Relaxed crystal structures

Ni2WO5 (P4mm), relaxed in r2SCAN+U:
{"group": "P4mm", "cell": {"a": 3.883, "c": 6.677}, "sites": [["Ni", "2c", 0.5, 0, 0], ["W", "1a", 0, 0, 0.3832], ["O", "1a", 0, 0, 0.0605], ["O", "1a", 0, 0, 0.6397], ["O", "1b", 0.5, 0.5, 0.9537], ["O", "2c", 0.5, 0, 0.3386]]}

Ni2WO5 (P-1), relaxed in r2SCAN+U:
{"group": "P-1", "cell": {"a": 5.644, "b": 5.102, "c": 7.078, "alpha": 90.72, "beta": 108.14, "gamma": 64.05}, "sites": [["Ni", "1a", 0, 0, 0], ["Ni", "1b", 0, 0, 0.5], ["Ni", "2i", 0.2479, 0.3823, 0.7112], ["W", "2i", 0.2741, 0.3586, 0.2242], ["O", "2i", -0.0213, 0.8001, 0.7456], ["O", "2i", 0.1744, 0.2652, 0.9572], ["O", "2i", 0.1658, 0.5738, 0.4315], ["O", "2i", 0.3739, 0.63, 0.1556], ["O", "2i", 0.3943, 0.9513, 0.6576]]}

Ni2WO5 (Cc), relaxed in r2SCAN+U:
{"group": "Cc", "cell": {"a": 10.143, "b": 5.095, "c": 7.237, "beta": 111.89}, "sites": [["Ni", "4a", 0, -0.0077, 0], ["Ni", "4a", 0.8698, 0.5023, 0.7882], ["W", "4a", 0.1287, 0.5082, 0.2433], ["O", "4a", 0.0118, 0.2109, 0.2519], ["O", "4a", 0.1024, 0.3434, 0.965], ["O", "4a", 0.9309, 0.6481, 0.0682], ["O", "4a", 0.1866, 0.817, 0.1648], ["O", "4a", 0.3005, 0.3502, 0.3437]]}

Ni2WO5 (C2/m), relaxed in r2SCAN+U:
{"group": "C2/m", "cell": {"a": 5.292, "b": 14.172, "c": 5.287, "beta": 113.23}, "sites": [["W", "4g", 0, 0.1173, 0], ["Ni", "2b", 0, 0.5, 0], ["Ni", "2c", 0, 0, 0.5], ["Ni", "4h", 0, 0.2084, 0.5], ["O", "4i", 0.2236, 0, 0.2041], ["O", "8j", 0.2256, 0.197, 0.2599], ["O", "8j", 0.7916, 0.0981, 0.2231]]}

Ni2WO5 (P-1), relaxed in r2SCAN+U:
{"group": "P-1", "cell": {"a": 7.822, "b": 4.989, "c": 5.641, "alpha": 87.29, "beta": 56.32, "gamma": 69.34}, "sites": [["W", "2i", 0.2034, 0.9078, 0.0483], ["Ni", "2i", 0.1892, 0.4069, 0.5224], ["Ni", "2i", 0.4216, 0.7943, 0.4426], ["O", "2i", 0.9054, 0.2004, 0.2261], ["O", "2i", 0.1066, 0.6404, 0.2623], ["O", "2i", 0.2907, 0.0281, 0.2396], ["O", "2i", 0.7091, 0.8477, 0.2542], ["O", "2i", 0.5171, 0.3889, 0.2583]]}

Ni2WO5 (P21/c), relaxed in r2SCAN+U:
{"group": "P2_1/c", "cell": {"a": 5.528, "b": 4.942, "c": 12.611, "beta": 102.71}, "sites": [["W", "4e", 0.3781, 0.7487, 0.6431], ["Ni", "4e", 0.1238, 0.7451, 0.8395], ["Ni", "4e", 0.8931, 0.7582, 0.0415], ["O", "4e", 0.3602, 0.0724, 0.8896], ["O", "4e", 0.5614, 0.0541, 0.7089], ["O", "4e", 0.1481, 0.0555, 0.1014], ["O", "4e", 0.7499, 0.1044, 0.4936], ["O", "4e", 0.9209, 0.0988, 0.3109]]}

Ni2WO5 (P-1), relaxed in r2SCAN+U:
{"group": "P-1", "cell": {"a": 7.707, "b": 8.663, "c": 6.044, "alpha": 89.91, "beta": 101.08, "gamma": 106.19}, "sites": [["Ni", "2i", 0.3018, 0.6978, 0.4536], ["Ni", "2i", 0.2721, 0.6909, 0.945], ["Ni", "2i", 0.0819, 0.3985, 0.6424], ["Ni", "2i", 0.1042, 0.9037, 0.156], ["W", "2i", 0.3005, 0.0634, 0.7048], ["W", "2i", 0.2899, 0.3335, 0.194], ["O", "2i", 0.1093, 0.1453, 0.1353], ["O", "2i", 0.1148, 0.6829, 0.1736], ["O", "2i", 0.2842, 0.4533, 0.9556], ["O", "2i", 0.2919, 0.9394, 0.941], ["O", "2i", 0.1103, 0.1467, 0.6634], ["O", "2i", 0.1146, 0.634, 0.642], ["O", "2i", 0.2858, 0.4453, 0.4382], ["O", "2i", 0.2956, 0.9502, 0.4567], ["O", "2i", 0.4999, 0.2778, 0.2456], ["O", "2i", 0.5037, 0.2302, 0.7554]]}

Ni2WO5 (P-1), relaxed in r2SCAN+U:
{"group": "P-1", "cell": {"a": 5.775, "b": 4.971, "c": 23.505, "alpha": 86.19, "beta": 88.22, "gamma": 89.38}, "sites": [["Ni", "2i", 0.1563, 0.2485, -0.0002], ["Ni", "2i", 0.8295, 0.6931, 0.1943], ["Ni", "2i", 0.1383, 0.1845, 0.1934], ["Ni", "2i", 0.8752, 0.615, 0.3978], ["Ni", "2i", 0.1387, 0.1066, 0.3962], ["Ni", "2i", 0.3935, 0.614, 0.403], ["Ni", "2i", 0.1264, 0.753, 0.5026], ["Ni", "2i", 0.3767, 0.2376, 0.4999], ["W", "2i", 0.3156, 0.7193, 0.0953], ["W", "2i", 0.6692, 0.2186, 0.0985], ["W", "2i", 0.3176, 0.6539, 0.2833], ["W", "2i", 0.6731, 0.153, 0.2984], ["O", "2i", 0.8698, 0.0829, 0.047], ["O", "2i", 0.1212, 0.582, 0.0468], ["O", "2i", 0.3875, 0.0489, 0.054], ["O", "2i", 0.6039, 0.5508, 0.0544], ["O", "2i", 0.38, 0.3876, 0.1395], ["O", "2i", 0.5969, 0.8895, 0.1399], ["O", "2i", 0.8627, 0.3568, 0.147], ["O", "2i", 0.1149, 0.8552, 0.1468], ["O", "2i", 0.8598, 0.0214, 0.2421], ["O", "2i", 0.1081, 0.516, 0.2397], ["O", "2i", 0.3774, 0.9863, 0.2476], ["O", "2i", 0.6, 0.4914, 0.2496], ["O", "2i", 0.3902, 0.3282, 0.3354], ["O", "2i", 0.6042, 0.8269, 0.3369], ["O", "2i", 0.8748, 0.2847, 0.3434], ["O", "2i", 0.1422, 0.7713, 0.3435], ["O", "2i", 0.895, 0.9211, 0.4475], ["O", "2i", 0.129, 0.425, 0.4441], ["O", "2i", 0.3676, 0.9278, 0.4491], ["O", "2i", 0.6337, 0.451, 0.45]]}

Ni2WO5 (P-1), relaxed in r2SCAN+U:
{"group": "P-1", "cell": {"a": 7.601, "b": 5.145, "c": 5.125, "alpha": 83.94, "beta": 105.69, "gamma": 70.62}, "sites": [["W", "2i", 0.7778, 0.1283, 0.0323], ["Ni", "1c", 0, 0.5, 0], ["Ni", "1h", 0.5, 0.5, 0.5], ["Ni", "2i", 0.2894, 0.1361, 0.4977], ["O", "2i", 0.0444, 0.1154, 0.2064], ["O", "2i", 0.2491, 0.5343, 0.2215], ["O", "2i", 0.4319, 0.8879, 0.2701], ["O", "2i", 0.8426, 0.7623, 0.2121], ["O", "2i", 0.6555, 0.2762, 0.2623]]}

Ni2WO5 (P-1), relaxed in r2SCAN+U:
{"group": "P-1", "cell": {"a": 5.629, "b": 5.024, "c": 12.637, "alpha": 88.79, "beta": 103.01, "gamma": 90.7}, "sites": [["W", "2i", 0.3923, 0.7418, 0.6443], ["W", "2i", 0.8823, 0.7521, 0.0506], ["Ni", "2i", 0.1337, 0.7371, 0.8273], ["Ni", "2i", 0.4062, 0.7468, 0.1732], ["Ni", "2i", 0.1305, 0.765, 0.3499], ["Ni", "2i", 0.9011, 0.7428, 0.5403], ["O", "2i", 0.3509, 0.0893, 0.9033], ["O", "2i", 0.5675, 0.0468, 0.6966], ["O", "2i", 0.1255, 0.0656, 0.0871], ["O", "2i", 0.7595, 0.1058, 0.4932], ["O", "2i", 0.9231, 0.0911, 0.3123], ["O", "2i", 0.3574, 0.4318, 0.3896], ["O", "2i", 0.5758, 0.4104, 0.211], ["O", "2i", 0.1449, 0.4486, 0.6014], ["O", "2i", 0.7759, 0.4246, 0.9993], ["O", "2i", 0.938, 0.3767, 0.8169]]}

Mg2WO5 (P-1), no spin, relaxed in r2SCAN+U:
{"group": "P-1", "cell": {"a": 5.725, "b": 5.139, "c": 7.074, "alpha": 90.84, "beta": 108.11, "gamma": 63.49}, "sites": [["Mg", "1a", 0, 0, 0], ["Mg", "1b", 0, 0, 0.5], ["Mg", "2i", 0.2681, 0.379, 0.7208], ["W", "2i", 0.2668, 0.3595, 0.2259], ["O", "2i", -0.0232, 0.7987, 0.7459], ["O", "2i", 0.1714, 0.2657, 0.9559], ["O", "2i", 0.1667, 0.5715, 0.4325], ["O", "2i", 0.3657, 0.6272, 0.1528], ["O", "2i", 0.399, 0.95, 0.6606]]}

Mg2WO5 (P-1), no spin, relaxed in r2SCAN+U:
{"group": "P-1", "cell": {"a": 7.924, "b": 5.077, "c": 5.62, "alpha": 87.06, "beta": 55.89, "gamma": 68.93}, "sites": [["W", "2i", 0.2021, 0.9085, 0.0444], ["Mg", "2i", 0.1837, 0.414, 0.5307], ["Mg", "2i", 0.4369, 0.7891, 0.414], ["O", "2i", 0.9042, 0.1967, 0.2301], ["O", "2i", 0.1092, 0.6417, 0.2586], ["O", "2i", 0.2876, 0.0289, 0.2363], ["O", "2i", 0.7111, 0.8564, 0.258], ["O", "2i", 0.5189, 0.385, 0.2637]]}

Ni2WO5 (P-1), relaxed in r2SCAN+rVV10:
{"group": "P-1", "cell": {"a": 5.58, "b": 5.054, "c": 7.034, "alpha": 90.72, "beta": 108.15, "gamma": 64.12}, "sites": [["Ni", "1a", 0, 0, 0], ["Ni", "1b", 0, 0, 0.5], ["Ni", "2i", 0.2459, 0.3824, 0.7112], ["W", "2i", 0.2751, 0.3585, 0.2241], ["O", "2i", -0.0171, 0.8006, 0.7467], ["O", "2i", 0.175, 0.2627, 0.9552], ["O", "2i", 0.1675, 0.574, 0.4337], ["O", "2i", 0.3753, 0.6326, 0.1544], ["O", "2i", 0.3907, 0.9545, 0.6558]]}

Ni2WO5 (P-1), relaxed in r2SCAN+rVV10:
{"group": "P-1", "cell": {"a": 7.76, "b": 4.944, "c": 5.596, "alpha": 87.5, "beta": 56.44, "gamma": 69.47}, "sites": [["W", "2i", 0.2041, 0.9071, 0.0484], ["Ni", "2i", 0.1889, 0.4072, 0.5224], ["Ni", "2i", 0.4193, 0.7953, 0.4465], ["O", "2i", 0.9037, 0.2027, 0.2279], ["O", "2i", 0.1059, 0.6379, 0.2628], ["O", "2i", 0.2915, 0.0291, 0.2426], ["O", "2i", 0.7086, 0.8436, 0.2541], ["O", "2i", 0.5144, 0.3913, 0.2588]]}

Ni2WO5 (Cc), relaxed in r2SCAN+U:
{"group": "Cc", "cell": {"a": 10.009, "b": 5.104, "c": 7.323, "beta": 111.98}, "sites": [["W", "4a", 0.005, 0.0167, 0.018], ["Ni", "4a", 0.88, 0.4859, 0.7718], ["Ni", "4a", 0.1348, 0.5205, 0.2124], ["O", "4a", 0.0038, 0.1777, 0.2443], ["O", "4a", 0.0854, 0.3154, 0.9392], ["O", "4a", 0.9263, 0.6841, 0.0388], ["O", "4a", 0.1889, 0.8654, 0.1322], ["O", "4a", 0.3235, 0.3643, 0.3478]]}

Ni2WO5 (P-1), relaxed in r2SCAN+rVV10:
{"group": "P-1", "cell": {"a": 4.989, "b": 7.208, "c": 9.77, "alpha": 69.59, "beta": 90.1, "gamma": 89.88}, "sites": [["Ni", "2i", 0.2462, 0.3168, 0.3299], ["Ni", "2i", 0.2475, 0.4061, 0.5679], ["Ni", "2i", 0.2488, 0.9065, 0.569], ["Ni", "2i", 0.2511, 0.1192, 0.9458], ["W", "2i", 0.2465, 0.8214, 0.3138], ["W", "2i", 0.2491, 0.6382, 0.9323], ["O", "2i", 0.0673, 0.457, 0.13], ["O", "2i", 0.0702, 0.6683, 0.5356], ["O", "2i", 0.0705, 0.2386, 0.7533], ["O", "2i", 0.0947, 0.8533, 0.9534], ["O", "2i", 0.1113, 0.0437, 0.3568], ["O", "2i", 0.3887, 0.5617, 0.3563], ["O", "2i", 0.4054, 0.7397, 0.7563], ["O", "2i", 0.4129, 0.9472, 0.1439], ["O", "2i", 0.433, 0.3656, 0.9562], ["O", "2i", 0.4463, 0.1607, 0.55]]}
